Relaxed structures from a DFT study of the C vacancy at the perfect 60° dislocation in C (Fd-3m)

They can include metastable forms and reference structures, such as a clean host or a free molecule. Learned potentials proposed many of the starting structures, and made any amorphous part.

The defect in the dipole's cell (C575), relaxed in r2SCAN:
575
Lattice="12.0139 -12.4428 -0.6618 14.2418 12.4428 0.4701 0 0 10.0687" pbc="T T T"
C 15.648 -0.218 -0.078
C 16.994 0.365 -0.095
C 12.982 -10.642 0.025
C 14.509 -10.137 0.043
C 10.175 -2.404 0.027
C 14.473 -2.336 0.01
C 11.549 -1.85 -0.013
C 15.878 -1.778 0.004
C 10.156 -10.096 0.061
C 10.254 -8.559 0.099
C 14.614 -8.586 0.075
C 16.13 -8.094 0.107
C 11.712 -8.048 0.081
C 11.745 -6.506 0.09
C 16.147 -6.514 0.112
C 8.885 -6.012 0.147
C 13.195 -5.985 0.08
C 8.871 -4.51 0.131
C 13.16 -4.431 0.062
C 17.623 -4.377 0.138
C 10.267 -3.951 0.079
C 14.598 -3.897 0.059
C 7.422 -2.124 0.141
C 7.451 -6.495 0.221
C 17.633 -5.997 0.153
C 19.126 -4.012 0.204
C 7.205 -0.685 0.197
C 6.019 -4.048 0.327
C 4.586 -4.476 0.395
C 6.042 -2.591 0.36
C 21.091 -1.604 0.358
C 25.511 -0.26 0.433
C 21.235 -0.108 0.383
C 22.726 0.335 0.442
C 3.334 -1.869 0.523
C 22.945 1.869 0.546
C 3.573 -0.317 0.632
C 0.767 0.254 0.638
C 5.083 0.115 0.696
C 20.216 2.575 0.705
C 20.241 4.032 0.738
C 21.674 4.462 0.671
C 19.048 0.66 0.848
C 5.44 1.657 0.755
C 18.808 6.481 0.844
C 7.201 2.145 0.905
C 18.835 2.104 0.919
C 7.14 3.769 0.885
C 8.646 4.345 0.932
C 17.386 4.498 0.932
C 8.622 5.95 0.917
C 17.375 5.999 0.917
C 10.332 1.778 1.044
C 11.758 2.333 1.045
C 16.072 2.402 1.032
C 11.653 3.891 1.003
C 15.986 3.945 0.983
C 13.094 4.424 1.001
C 13.064 5.977 0.986
C 10.113 6.49 0.956
C 14.516 6.499 0.976
C 14.554 8.042 0.986
C 10.136 8.076 0.965
C 11.657 8.574 0.995
C 16.013 8.552 0.969
C 11.778 10.128 1.031
C 16.118 10.094 1.008
C 13.298 10.635 1.045
C 9.232 -0.342 1.145
C 10.583 0.221 1.13
C 14.694 1.848 1.071
C 13.704 -1.821 1.247
C 18.085 -1.612 1.24
C 13.506 -0.26 1.177
C 17.832 -0.104 1.173
C 14.894 0.29 1.158
C 10.82 -10.626 1.297
C 12.306 -10.116 1.297
C 12.413 -8.568 1.329
C 13.9 -8.057 1.334
C 13.929 -6.501 1.341
C 10.997 -4.454 1.338
C 15.37 -4.406 1.334
C 12.413 -3.918 1.312
C 12.304 -2.362 1.265
C 16.714 -2.269 1.284
C 9.445 -1.922 1.283
C 9.561 -8.036 1.378
C 9.593 -6.517 1.391
C 18.394 -6.517 1.441
C 11.025 -5.994 1.356
C 15.404 -5.982 1.355
C 8.166 -4.053 1.417
C 16.839 -3.853 1.353
C 8.129 -2.587 1.359
C 6.732 -6.007 1.522
C 6.737 -4.532 1.534
C 19.882 -4.353 1.474
C 21.426 -3.826 1.546
C 21.559 -2.244 1.596
C 20.513 0.518 1.588
C 3.893 -3.945 1.692
C 3.962 -2.428 1.741
C 5.365 -2.015 1.703
C 23.136 -1.775 1.65
C 23.35 -0.226 1.689
C 24.858 0.27 1.708
C 22.282 2.412 1.84
C 7.131 -0.626 1.898
C 5.663 -0.5 1.935
C 1.425 -0.275 1.888
C 2.946 0.224 1.912
C 20.852 1.993 1.872
C 22.361 3.93 1.891
C 3.177 1.766 1.962
C 4.771 2.235 2.01
C 4.85 3.809 2.041
C 6.381 4.302 2.111
C 19.525 4.508 2.053
C 19.527 5.987 2.064
C 8.037 1.678 2.227
C 18.163 2.486 2.234
C 9.422 3.845 2.222
C 18.111 4.001 2.177
C 10.889 4.4 2.244
C 15.255 4.448 2.242
C 10.857 5.971 2.229
C 15.233 5.986 2.226
C 7.877 6.464 2.16
C 12.333 6.492 2.243
C 16.664 6.51 2.191
C 16.698 8.026 2.205
C 8.34 0.147 2.302
C 12.534 1.818 2.329
C 16.823 1.903 2.3
C 9.519 2.279 2.261
C 13.938 2.358 2.312
C 13.838 3.912 2.267
C 12.368 8.049 2.253
C 13.856 8.561 2.258
C 13.972 10.109 2.293
C 15.459 10.62 2.293
C 11.343 -0.289 2.422
C 12.731 0.257 2.406
C 17.095 0.364 2.431
C 12.982 -10.641 2.543
C 10.177 -2.406 2.55
C 14.488 -2.335 2.528
C 11.551 -1.852 2.509
C 15.913 -1.778 2.526
C 15.704 -0.223 2.452
C 10.148 -10.101 2.573
C 14.507 -10.134 2.561
C 10.251 -8.56 2.614
C 14.615 -8.583 2.592
C 16.133 -8.088 2.624
C 11.71 -8.05 2.598
C 11.744 -6.506 2.607
C 16.151 -6.503 2.628
C 13.196 -5.984 2.596
C 13.162 -4.43 2.578
C 17.614 -4.356 2.642
C 10.268 -3.953 2.602
C 14.603 -3.896 2.575
C 19.069 -2.158 2.59
C 7.385 -2.045 2.571
C 7.45 -6.501 2.741
C 8.885 -6.017 2.673
C 17.643 -5.974 2.668
C 8.873 -4.519 2.659
C 19.115 -3.781 2.674
C 6.021 -4.029 2.838
C 20.813 -1.665 2.813
C 4.588 -4.466 2.909
C 6.041 -2.554 2.862
C 21.088 -0.127 2.868
C 22.675 0.317 2.941
C 3.342 -1.87 3.047
C 25.514 -0.26 2.953
C 22.926 1.861 3.057
C 3.599 -0.323 3.166
C 5.184 0.116 3.233
C 0.764 0.255 3.157
C 20.219 2.54 3.237
C 21.672 4.454 3.191
C 5.474 1.658 3.278
C 20.238 4.015 3.261
C 7.197 2.139 3.424
C 7.142 3.769 3.406
C 17.385 4.506 3.439
C 8.62 5.951 3.438
C 17.374 6.005 3.426
C 18.81 6.488 3.359
C 18.873 2.031 3.525
C 16.073 2.4 3.545
C 11.651 3.889 3.521
C 15.987 3.945 3.495
C 8.645 4.345 3.454
C 13.093 4.423 3.519
C 13.063 5.977 3.504
C 10.111 6.492 3.475
C 14.516 6.498 3.494
C 14.554 8.042 3.506
C 10.132 8.077 3.48
C 11.656 8.574 3.515
C 16.014 8.551 3.488
C 16.121 10.094 3.531
C 10.537 0.22 3.636
C 10.321 1.775 3.559
C 14.697 1.846 3.583
C 11.754 2.329 3.562
C 11.783 10.127 3.555
C 13.299 10.634 3.568
C 9.143 -0.363 3.653
C 13.512 -0.261 3.685
C 14.9 0.285 3.668
C 10.812 -10.628 3.812
C 12.303 -10.116 3.813
C 12.412 -8.569 3.846
C 12.416 -3.918 3.829
C 12.309 -2.363 3.781
C 16.732 -2.286 3.817
C 9.425 -1.908 3.792
C 13.711 -1.823 3.762
C 18.207 -1.68 3.82
C 17.912 -0.154 3.775
C 13.899 -8.057 3.851
C 9.564 -8.037 3.897
C 9.596 -6.521 3.909
C 13.929 -6.5 3.858
C 11.026 -5.995 3.873
C 15.405 -5.98 3.872
C 11 -4.455 3.855
C 15.369 -4.407 3.853
C 8.147 -4.016 3.92
C 16.837 -3.854 3.872
C 8.093 -2.502 3.86
C 18.394 -6.501 3.955
C 6.732 -6.001 4.035
C 6.734 -4.522 4.045
C 19.877 -4.309 3.989
C 21.41 -3.819 4.062
C 21.492 -2.246 4.095
C 23.095 -1.773 4.146
C 3.901 -3.942 4.21
C 5.41 -2.008 4.228
C 23.324 -0.232 4.195
C 24.847 0.269 4.218
C 20.599 0.486 4.165
C 19.126 0.611 4.193
C 3.984 -2.422 4.263
C 1.422 -0.274 4.4
C 2.936 0.224 4.421
C 20.895 2.001 4.397
C 22.3 2.416 4.361
C 22.368 3.932 4.409
C 5.76 -0.534 4.514
C 3.176 1.768 4.474
C 4.773 2.241 4.524
C 4.852 3.815 4.556
C 6.382 4.311 4.627
C 19.522 4.517 4.566
C 19.528 5.993 4.578
C 18.127 2.574 4.736
C 9.418 3.843 4.74
C 18.092 4.04 4.68
C 10.854 5.973 4.746
C 15.234 5.985 4.743
C 7.865 6.497 4.664
C 16.667 6.506 4.709
C 16.702 8.026 4.723
C 8.036 1.656 4.756
C 12.535 1.817 4.844
C 16.807 1.914 4.809
C 9.517 2.271 4.78
C 13.94 2.357 4.828
C 13.84 3.911 4.784
C 10.887 4.399 4.762
C 15.258 4.447 4.759
C 12.331 6.493 4.761
C 12.364 8.049 4.771
C 13.853 8.561 4.776
C 13.97 10.109 4.812
C 15.455 10.62 4.81
C 11.343 -0.291 4.931
C 8.392 0.104 4.891
C 12.734 0.257 4.913
C 17.017 0.336 4.941
C 14.491 -2.339 5.045
C 11.55 -1.851 5.021
C 15.917 -1.783 5.041
C 15.664 -0.227 4.958
C 12.982 -10.642 5.06
C 10.149 -10.103 5.095
C 14.51 -10.135 5.078
C 10.251 -8.562 5.133
C 14.615 -8.583 5.109
C 11.71 -8.05 5.116
C 16.134 -8.087 5.142
C 11.744 -6.507 5.124
C 16.152 -6.501 5.146
C 13.196 -5.984 5.114
C 13.162 -4.431 5.096
C 10.267 -3.951 5.113
C 14.603 -3.898 5.093
C 10.175 -2.404 5.061
C 8.885 -6.012 5.182
C 17.644 -5.969 5.187
C 8.872 -4.51 5.165
C 17.615 -4.354 5.167
C 19.117 -3.774 5.219
C 19.061 -2.154 5.194
C 7.422 -2.124 5.175
C 7.205 -0.685 5.232
C 7.451 -6.495 5.255
C 4.586 -4.476 5.429
C 6.019 -4.048 5.361
C 6.043 -2.592 5.394
C 20.819 -1.667 5.354
C 21.177 -0.127 5.409
C 25.506 -0.261 5.468
C 22.692 0.307 5.473
C 3.334 -1.869 5.558
C 22.93 1.858 5.58
C 3.574 -0.316 5.667
C 5.084 0.116 5.73
C 0.766 0.255 5.673
C 20.217 2.576 5.74
C 21.674 4.462 5.705
C 5.441 1.658 5.789
C 20.241 4.033 5.773
C 19.048 0.67 5.898
C 7.2 2.147 5.939
C 7.139 3.774 5.919
C 18.808 6.481 5.879
C 18.834 2.11 5.955
C 11.653 3.892 6.037
C 15.987 3.943 6.016
C 8.642 4.353 5.967
C 13.094 4.424 6.035
C 17.386 4.498 5.967
C 8.614 5.969 5.95
C 13.063 5.977 6.02
C 17.375 6 5.952
C 10.107 6.498 5.991
C 14.516 6.498 6.01
C 14.554 8.041 6.021
C 10.125 8.083 5.999
C 11.647 8.577 6.03
C 16.013 8.552 6.003
C 16.119 10.094 6.043
C 10.332 1.778 6.077
C 14.696 1.846 6.104
C 11.758 2.333 6.078
C 16.074 2.4 6.064
C 11.756 10.129 6.065
C 13.288 10.635 6.081
C 9.232 -0.343 6.178
C 13.509 -0.262 6.208
C 17.852 -0.109 6.237
C 10.584 0.221 6.163
C 14.899 0.287 6.19
C 10.815 -10.628 6.33
C 12.304 -10.116 6.33
C 12.414 -3.918 6.346
C 12.306 -2.363 6.297
C 16.728 -2.276 6.348
C 9.445 -1.922 6.317
C 13.708 -1.823 6.278
C 12.412 -8.569 6.363
C 13.9 -8.057 6.368
C 9.56 -8.038 6.413
C 9.593 -6.518 6.425
C 13.929 -6.5 6.375
C 11.025 -5.994 6.39
C 15.406 -5.979 6.39
C 10.997 -4.455 6.372
C 15.37 -4.405 6.372
C 16.838 -3.85 6.395
C 8.129 -2.587 6.393
C 18.192 -1.651 6.372
C 18.393 -6.502 6.473
C 19.874 -4.308 6.523
C 8.166 -4.054 6.452
C 6.732 -6.007 6.556
C 6.737 -4.532 6.568
C 21.406 -3.82 6.59
C 21.48 -2.25 6.63
C 20.5 0.518 6.625
C 3.894 -3.945 6.726
C 5.366 -2.015 6.737
C 23.091 -1.773 6.671
C 23.332 -0.232 6.719
C 24.85 0.267 6.739
C 3.963 -2.428 6.775
C 7.131 -0.626 6.932
C 1.425 -0.275 6.921
C 2.946 0.224 6.946
C 20.85 1.992 6.908
C 22.279 2.409 6.874
C 22.36 3.929 6.925
C 5.664 -0.5 6.97
C 3.178 1.767 6.996
C 4.772 2.237 7.044
C 4.852 3.814 7.075
C 6.382 4.309 7.144
C 19.525 4.507 7.088
C 19.527 5.986 7.099
C 18.11 4.002 7.213
C 7.864 6.497 7.185
C 16.664 6.51 7.225
C 16.698 8.026 7.239
C 8.34 0.147 7.336
C 8.036 1.679 7.261
C 16.82 1.906 7.332
C 9.518 2.28 7.293
C 13.937 2.358 7.345
C 18.162 2.488 7.27
C 9.42 3.847 7.253
C 13.838 3.912 7.3
C 10.887 4.401 7.277
C 15.255 4.448 7.275
C 10.854 5.975 7.262
C 15.233 5.986 7.26
C 12.331 6.494 7.276
C 12.363 8.05 7.287
C 13.853 8.562 7.291
C 13.969 10.109 7.325
C 15.458 10.62 7.325
C 12.73 0.257 7.438
C 12.533 1.818 7.362
C 11.55 -1.852 7.542
C 11.343 -0.29 7.455
C 15.698 -0.22 7.486
C 17.086 0.374 7.463
C 12.981 -10.641 7.576
C 10.147 -10.102 7.607
C 14.507 -10.134 7.594
C 10.25 -8.561 7.648
C 14.614 -8.583 7.626
C 11.71 -8.05 7.631
C 11.744 -6.506 7.641
C 13.196 -5.984 7.631
C 13.162 -4.43 7.613
C 10.268 -3.954 7.636
C 14.602 -3.896 7.61
C 10.177 -2.406 7.582
C 14.482 -2.334 7.559
C 7.385 -2.045 7.605
C 15.9 -1.776 7.555
C 16.133 -8.087 7.658
C 16.151 -6.503 7.664
C 8.885 -6.018 7.708
C 17.642 -5.973 7.705
C 8.873 -4.519 7.692
C 17.613 -4.356 7.692
C 7.45 -6.502 7.775
C 19.109 -3.777 7.764
C 19.055 -2.152 7.816
C 4.588 -4.466 7.944
C 6.021 -4.029 7.873
C 6.041 -2.554 7.896
C 20.787 -1.664 7.898
C 21.082 -0.128 7.913
C 25.512 -0.26 7.982
C 22.672 0.314 7.975
C 3.342 -1.87 8.081
C 22.924 1.86 8.09
C 3.599 -0.323 8.199
C 0.764 0.255 8.188
C 21.672 4.453 8.225
C 5.184 0.116 8.267
C 5.474 1.658 8.311
C 20.218 2.537 8.274
C 20.237 4.013 8.296
C 7.142 3.769 8.437
C 18.81 6.488 8.393
C 7.196 2.139 8.456
C 15.985 3.947 8.528
C 8.645 4.346 8.481
C 17.384 4.507 8.474
C 8.619 5.952 8.464
C 13.063 5.977 8.537
C 17.374 6.005 8.46
C 10.109 6.494 8.508
C 14.516 6.498 8.527
C 14.554 8.042 8.538
C 10.127 8.081 8.52
C 11.652 8.575 8.547
C 16.014 8.551 8.521
C 10.321 1.775 8.592
C 14.693 1.849 8.616
C 18.872 2.026 8.561
C 11.754 2.33 8.595
C 16.069 2.405 8.577
C 11.651 3.89 8.554
C 13.093 4.423 8.552
C 11.773 10.127 8.577
C 16.121 10.094 8.564
C 13.296 10.635 8.594
C 9.143 -0.363 8.687
C 13.506 -0.259 8.717
C 10.537 0.22 8.669
C 14.892 0.29 8.7
C 10.816 -10.626 8.846
C 12.304 -10.116 8.846
C 12.305 -2.362 8.813
C 9.425 -1.908 8.826
C 13.703 -1.821 8.794
C 17.875 -0.138 8.82
C 12.412 -8.569 8.88
C 13.899 -8.058 8.885
C 9.565 -8.036 8.931
C 9.596 -6.521 8.943
C 13.928 -6.501 8.893
C 11.026 -5.994 8.908
C 15.404 -5.983 8.908
C 10.999 -4.456 8.889
C 15.369 -4.408 8.891
C 12.414 -3.918 8.863
C 16.836 -3.854 8.914
C 8.093 -2.502 8.894
C 16.696 -2.275 8.861
C 18.053 -1.619 8.877
C 18.393 -6.514 8.989
C 19.88 -4.342 9.042
C 8.147 -4.016 8.954
C 6.732 -6.001 9.069
C 6.734 -4.522 9.08
C 21.415 -3.822 9.113
C 21.515 -2.243 9.149
C 3.901 -3.942 9.244
C 23.125 -1.771 9.174
C 23.338 -0.226 9.227
C 24.854 0.271 9.25
C 20.605 0.48 9.206
C 19.126 0.593 9.242
C 3.983 -2.421 9.297
C 5.41 -2.007 9.262
C 1.422 -0.274 9.433
C 20.895 1.999 9.434
C 22.302 2.417 9.396
C 22.368 3.933 9.443
C 5.76 -0.534 9.548
C 2.936 0.224 9.455
C 3.176 1.767 9.507
C 4.772 2.239 9.557
C 4.85 3.811 9.59
C 19.521 4.517 9.6
C 19.528 5.993 9.612
C 18.092 4.039 9.714
C 6.381 4.305 9.659
C 7.875 6.466 9.692
C 16.667 6.506 9.743
C 8.036 1.655 9.79
C 16.799 1.922 9.843
C 9.517 2.271 9.812
C 18.126 2.572 9.77
C 9.419 3.842 9.772
C 13.839 3.912 9.818
C 10.888 4.398 9.794
C 15.257 4.448 9.793
C 10.855 5.971 9.779
C 15.234 5.985 9.778
C 12.332 6.492 9.794
C 12.367 8.049 9.803
C 16.702 8.026 9.757
C 13.854 8.561 9.808
C 13.97 10.109 9.841
C 15.455 10.62 9.841
C 8.392 0.104 9.924
C 12.731 0.258 9.948
C 12.533 1.818 9.878
C 13.938 2.359 9.862
C 11.342 -0.29 9.965
